Relaxed crystal structures

Fe2GeN3 (Cmc21), relaxed in r2SCAN:
{"group": "Cmc2_1", "cell": {"a": 9.725, "b": 5.508, "c": 5.079}, "sites": [["Fe", "8b", 0.1726, 0.3397, 0], ["Ge", "4a", 0, 0.1594, 0.5064], ["N", "8b", 0.157, 0.3141, 0.393], ["N", "4a", 0, 0.1603, 0.8773]]}

Fe2GeN3 (Imm2), relaxed in r2SCAN:
{"group": "Imm2", "cell": {"a": 9.662, "b": 3.078, "c": 4.527}, "sites": [["Ge", "2a", 0, 0, 0], ["Fe", "4c", 0.3302, 0, 0.0086], ["N", "2b", 0, 0.5, 0.2389], ["N", "4c", 0.1578, 0, 0.7678]]}

LiFe2N2 (Cc), relaxed in r2SCAN:
{"group": "Cc", "cell": {"a": 7.96, "b": 6.03, "c": 5.108, "beta": 119.31}, "sites": [["Li", "4a", 0, 0.0396, 0], ["Fe", "4a", 0.1433, 0.403, 0.9455], ["Fe", "4a", 0.284, 0.1572, 0.5766], ["N", "4a", 0.0662, 0.3287, 0.2328], ["N", "4a", 0.2018, 0.1255, 0.8539]]}

SrFeN2 (I-42d), relaxed in r2SCAN:
{"group": "I-42d", "cell": {"a": 5.687, "c": 6.757}, "sites": [["Fe", "4a", 0, 0, 0], ["Sr", "4b", 0, 0, 0.5], ["N", "8d", 0.1419, 0.25, 0.125]]}

SrFe2N3 (Cmc21), relaxed in r2SCAN:
{"group": "Cmc2_1", "cell": {"a": 10.078, "b": 5.842, "c": 5.318}, "sites": [["Sr", "4a", 0, 0.2997, 0.5], ["Fe", "8b", 0.1757, 0.1595, 0.0095], ["N", "8b", 0.2205, 0.1097, 0.3508], ["N", "4a", 0, 0.2373, 1.0006]]}

BaFe2N3 (Cmc21), relaxed in r2SCAN:
{"group": "Cmc2_1", "cell": {"a": 10.089, "b": 5.992, "c": 5.428}, "sites": [["Ba", "4a", 0, 0.3113, 0.5], ["Fe", "8b", 0.1793, 0.1457, 0.0005], ["N", "8b", 0.2388, 0.1088, 0.3357], ["N", "4a", 0, 0.1819, 0.0017]]}

CaFeN2 (Pna21), relaxed in r2SCAN:
{"group": "Pna2_1", "cell": {"a": 6.017, "b": 6.752, "c": 5.28}, "sites": [["Fe", "4a", 0.0692, 0.1325, 0], ["Ca", "4a", 0.3719, 0.111, 0.4789], ["N", "4a", 0.0138, 0.084, 0.3266], ["N", "4a", 0.3755, 0.1656, 0.9389]]}
